Relaxed surfaces of Zr6Al2MnRu3O2 (R-3m)

Miller indices refer to the conventional cell with roughly a = 8.4 Å, c = 20.6 Å. A slab's termination, or an adsorbate's site, needn't be the most stable one. Unless it was free, the lattice is the bulk crystal's, which may come from another functional.

A (0001) slab (8 Al, 4 Mn, 8 O, 12 Ru and 24 Zr atoms, net moment 3.3 μB), relaxed in PBEsol with the first 23 atoms held:
56
Lattice="8.4376 0 0 -4.2188 7.3072 0 0 0 28.233" pbc="T T F"
Mn 0 0 11.743
Zr 2.585 1.492 12.179
Zr 5.853 1.492 12.179
Zr 4.219 4.323 12.179
Ru -1.404 4.061 12.35
Ru 1.404 4.061 12.35
Ru 0 6.493 12.35
Zr 0 1.869 13.869
Zr -2.6 6.373 13.869
Zr 2.6 6.373 13.869
O 2.109 1.218 14.364
O 6.328 1.218 14.364
Al 0 4.871 14.364
O 4.219 4.871 14.364
Zr 4.219 0.567 14.86
Zr 2.6 3.37 14.86
Zr 5.837 3.37 14.86
Ru 0 3.25 16.378
Ru -1.404 5.682 16.378
Ru 1.404 5.682 16.378
Zr 1.634 0.943 16.549
Zr 6.804 0.943 16.549
Zr 4.219 5.42 16.549
Al 0 0 7.517
O -1.694 3.893 7.77
O 1.694 3.893 7.77
O 0 6.827 7.77
Zr 0 2.769 8.029
Zr -1.821 5.923 8.029
Zr 1.821 5.923 8.029
Ru 1.4 0.808 9.55
Ru 7.037 0.808 9.55
Ru 4.219 5.69 9.55
Zr 4.219 0.528 9.644
Zr 2.567 3.389 9.644
Zr 5.871 3.389 9.644
Mn 0 4.871 10.34
O 4.219 2.436 10.874
Al 0 2.394 10.959
Al -2.145 6.11 10.959
Al 2.145 6.11 10.959
Mn 4.219 2.436 17
Al -2.097 3.661 17.742
Al 2.097 3.661 17.742
Al 0 7.292 17.742
O 0 0 17.877
Zr 0 1.996 18.921
Zr -2.49 6.309 18.921
Zr 2.49 6.309 18.921
Mn 0 4.871 18.993
Ru 2.851 1.646 19.192
Ru 5.586 1.646 19.192
Ru 4.219 4.015 19.192
Zr -1.916 3.766 20.552
Zr 1.916 3.766 20.552
Zr 0 7.083 20.552

A (0001) slab (8 Al, 4 Mn, 8 O, 12 Ru and 24 Zr atoms, net moment 5.9 μB), relaxed in PBEsol with the first 21 atoms held:
56
Lattice="8.4376 0 0 -4.2188 7.3072 0 0 0 27.2099" pbc="T T F"
Zr 0 1.869 11.855
Zr -2.6 6.373 11.855
Zr 2.6 6.373 11.855
O 2.109 1.218 12.35
O 6.328 1.218 12.35
Al 0 4.871 12.35
O 4.219 4.871 12.35
Zr 4.219 0.567 12.846
Zr 2.6 3.37 12.846
Zr 5.837 3.37 12.846
Ru 0 3.25 14.364
Ru -1.404 5.682 14.364
Ru 1.404 5.682 14.364
Zr 1.634 0.943 14.535
Zr 6.804 0.943 14.535
Zr 4.219 5.42 14.535
Mn 4.219 2.436 14.972
O 0 0 15.782
Al 4.219 0 15.782
Al -2.109 3.654 15.782
Al 2.109 3.654 15.782
Zr 4.219 0.483 7.686
Ru 1.469 0.848 7.673
Ru 6.968 0.848 7.673
Zr 2.528 3.412 7.686
Zr 5.91 3.412 7.686
Ru 4.219 5.61 7.673
Mn 0 4.871 8.304
O 4.219 2.436 8.827
Al 0 2.402 8.948
Al -2.138 6.106 8.948
Al 2.138 6.106 8.948
Mn 0 0 9.769
Zr 2.571 1.484 10.124
Zr 5.866 1.484 10.124
Zr 4.219 4.338 10.124
Ru -1.405 4.06 10.35
Ru 1.405 4.06 10.35
Ru 0 6.493 10.35
Mn 0 4.871 16.636
Zr 0 1.932 16.927
Zr -2.546 6.341 16.927
Zr 2.546 6.341 16.927
Ru 2.832 1.635 17.316
Ru 5.605 1.635 17.316
Ru 4.219 4.037 17.316
Zr -1.579 3.96 18.638
Zr 1.579 3.96 18.638
Zr 0 6.695 18.638
O 0 2.463 19.26
O -2.085 6.075 19.26
O 2.085 6.075 19.26
Zr 1.57 0.907 19.429
Zr 6.867 0.907 19.429
Zr 4.219 5.494 19.429
Al 4.219 2.436 19.477

A (10-11) slab (8 Al, 4 Mn, 8 O, 12 Ru and 24 Zr atoms, net moment 4.3 μB), relaxed in PBEsol with the first 21 atoms held:
56
Lattice="8.4171 0 0 -4.188 7.3012 0 0 0 27.239" pbc="T T F"
Zr 2.12 1.759 11.909
Zr 0.485 4.594 11.933
Zr 3.758 4.587 11.909
O 0.021 2.426 12.381
O 4.229 2.426 12.381
Al -2.074 6.076 12.381
O 2.135 6.076 12.381
Zr 7.973 0.257 12.829
Zr 4.7 0.265 12.853
Zr 6.338 3.092 12.853
Ru 2.132 0.388 14.386
Mn -0.708 5.285 14.405
Ru 4.954 5.259 14.386
Zr 0.485 2.724 14.575
Zr 3.758 2.699 14.576
Zr 2.108 5.525 14.575
Ru 6.326 1.211 14.969
Al -2.074 3.639 15.824
O 2.135 3.639 15.824
Al -4.168 7.289 15.824
Al 0.041 7.289 15.824
Mn 3.274 2.979 7.529
Zr 4.604 0.154 7.716
Zr 8.109 0.178 7.652
Ru 0.568 2.782 7.673
Zr 6.387 3.231 7.716
Ru 2.099 5.424 7.673
Ru -2.133 6.111 8.223
O 6.261 1.249 8.832
Al 2.101 1.221 8.973
Al 0.015 4.867 8.953
Al 4.215 4.872 8.973
Ru 2.108 3.654 9.823
Zr -0.455 2.113 10.144
Zr 2.17 6.645 10.144
Zr 4.705 2.15 10.163
Ru -2.1 4.464 10.388
Mn -3.419 6.856 10.372
Ru -0.688 6.902 10.388
Ru -2.058 6.067 16.669
Zr 2.155 1.72 16.975
Zr 0.477 4.599 16.979
Zr 3.809 4.576 16.975
Ru -0.709 2.014 17.383
Mn 4.968 1.998 17.388
Ru 2.13 6.914 17.383
Zr -2.072 4.207 18.721
Zr -3.661 6.996 18.707
Zr -0.452 7.005 18.721
O 2.126 1.167 19.297
O 0.017 4.865 19.32
O 4.275 4.876 19.297
Zr 3.72 2.721 19.432
Al 6.322 1.213 19.52
Zr 0.58 2.73 19.487
Zr 2.15 5.44 19.487

A (11-20) slab (12 Al, 6 Mn, 12 O, 18 Ru and 36 Zr atoms, net moment 6.8 μB), relaxed in PBEsol with the first 28 atoms held:
84
Lattice="8.4171 0 0 -0.041 11.918 0 0 0 26.2524" pbc="T T F"
Ru 6.32 0.504 11.719
Ru 2.056 11.414 11.719
Zr 0.444 4.448 11.933
Zr 3.717 4.468 11.949
Zr 4.659 7.45 11.949
Zr 7.932 7.47 11.933
O 2.094 2.98 12.424
Al 6.303 2.98 12.424
Al 2.074 8.939 12.424
O 6.282 8.939 12.424
Zr 0.471 1.491 12.9
Zr 3.744 1.511 12.915
Zr 4.632 10.407 12.915
Zr 7.905 10.427 12.9
Ru 6.285 5.455 13.13
Ru 2.091 6.463 13.13
O 0 0 14.534
O 4.209 0 14.534
Zr 6.308 0.817 14.534
Mn 4.937 3.504 14.534
Ru 7.693 3.471 14.534
Zr 2.121 3.797 14.534
Al -0.021 5.959 14.534
Al 4.188 5.959 14.534
Zr 6.255 8.121 14.534
Ru 0.683 8.447 14.534
Mn 3.439 8.414 14.534
Zr 2.068 11.101 14.534
Ru 6.265 5.517 7.749
Ru 2.111 6.401 7.749
Zr 0.287 1.48 7.958
Zr 3.751 1.479 7.959
Zr 4.626 10.439 7.959
Zr 8.089 10.438 7.958
O 2.072 2.941 8.123
O 6.304 8.977 8.123
Al 6.281 3.046 8.16
Al 2.095 8.872 8.16
Zr 0.5 4.444 8.732
Zr 3.627 4.483 8.697
Zr 4.749 7.435 8.697
Zr 7.876 7.474 8.732
Ru 6.299 0.506 8.896
Ru 2.077 11.412 8.896
Mn 7.685 2.452 10.246
Mn 0.691 9.466 10.246
Zr 2.038 2.14 10.348
Ru 4.907 2.479 10.267
Zr 6.295 5.13 10.313
O -0.021 5.959 10.32
O 4.188 5.959 10.316
Zr 2.081 6.788 10.313
Ru 3.469 9.439 10.267
Zr 6.338 9.778 10.348
Al 0 0 10.383
Al 4.209 0 10.402
Ru 6.29 5.449 15.98
Ru 2.086 6.469 15.98
Zr 0.48 1.492 16.145
Zr 3.761 1.529 16.121
Zr 4.615 10.389 16.121
Zr 7.896 10.426 16.145
Al 6.273 2.978 16.588
Al 2.103 8.94 16.588
O 2.082 2.963 16.659
O 6.294 8.955 16.659
Zr 3.739 4.449 17.144
Zr 0.442 4.454 17.138
Zr 4.637 7.469 17.144
Zr 7.934 7.464 17.138
Ru 6.316 0.472 17.408
Ru 2.06 11.446 17.408
Ru 4.798 2.449 18.581
Zr 6.288 5.281 18.647
O -0.021 5.959 18.627
O 4.188 5.959 18.63
Zr 2.088 6.637 18.647
Ru 3.578 9.469 18.581
Al 0 0 18.683
Al 4.209 0 18.688
Zr 2.166 2.1 18.694
Mn 7.52 2.416 18.683
Mn 0.856 9.502 18.683
Zr 6.21 9.818 18.694

A (10-14) slab (12 Al, 6 Mn, 12 O, 18 Ru and 36 Zr atoms, net moment 6.9 μB), relaxed in PBEsol with the first 34 atoms held:
84
Lattice="8.4376 0 0 0 11.9181 0 0 0 27.598" pbc="T T F"
Mn 4.219 2.429 11.681
Ru 0 3.445 11.709
Zr 1.634 10.4 11.945
Zr 6.804 10.4 11.945
Zr 2.6 7.443 11.961
Zr 5.837 7.443 11.961
Al 0 5.93 12.421
O 4.219 5.93 12.421
O 0 11.889 12.421
Al 4.219 11.889 12.421
Zr 1.634 1.461 12.897
Zr 6.804 1.461 12.897
Zr 2.6 4.418 12.881
Zr 5.837 4.418 12.881
Ru 0 8.415 13.134
Mn 4.219 9.431 13.161
Zr 4.219 2.126 14.495
O 2.109 2.943 14.525
O 6.328 2.943 14.525
Ru 1.404 6.427 14.534
Ru 7.034 6.427 14.534
Zr 4.219 6.74 14.523
Al 2.109 8.902 14.525
Al 6.328 8.902 14.525
Zr 0 11.065 14.527
Ru 2.815 11.377 14.516
Ru 5.623 11.377 14.516
Zr 0 3.761 14.555
Mn 0 8.374 15.889
Ru 4.219 9.389 15.917
Zr 1.619 1.469 16.17
Zr 6.819 1.469 16.17
Zr 2.585 4.426 16.153
Zr 5.853 4.426 16.153
Ru 4.219 9.335 7.778
Zr 1.69 1.513 7.934
Zr 6.747 1.513 7.934
Zr 2.469 4.443 7.927
Zr 5.969 4.443 7.927
O 4.219 5.87 8.099
Al 0 6.057 8.082
O 0 11.861 8.096
Al 4.219 11.852 8.093
Zr 2.72 7.397 8.76
Zr 5.717 7.397 8.76
Zr 1.623 10.479 8.766
Zr 6.814 10.479 8.766
Ru 4.219 2.464 8.894
Mn 0 3.44 8.938
Ru 1.372 5.433 10.217
Ru 7.066 5.433 10.217
Ru 2.824 0.461 10.254
Ru 5.613 0.461 10.254
Zr 0 0.868 10.343
O 2.085 8.904 10.288
O 6.352 8.904 10.288
Al 2.118 2.956 10.377
Al 6.32 2.956 10.377
Zr 4.219 5.035 10.351
Zr 0 8.074 10.36
Zr 4.219 9.729 10.364
Al 0 5.968 16.586
O 0 11.881 16.643
Al 4.219 11.871 16.591
O 4.219 5.884 16.679
Zr 2.565 7.369 17.144
Zr 5.873 7.369 17.144
Zr 1.629 10.372 17.093
Zr 6.809 10.372 17.093
Ru 4.219 2.45 17.345
Mn 0 3.486 17.355
Ru 1.415 5.352 18.531
Ru 7.022 5.352 18.531
Ru 2.754 0.458 18.581
Ru 5.684 0.458 18.581
Zr 0 8.199 18.579
O 2.112 8.88 18.594
O 6.326 8.88 18.594
Zr 4.219 9.646 18.62
Zr 0 0.717 18.728
Al 2.046 2.92 18.692
Al 6.391 2.92 18.692
Zr 4.219 4.961 18.729
Mn 4.219 1.994 19.89
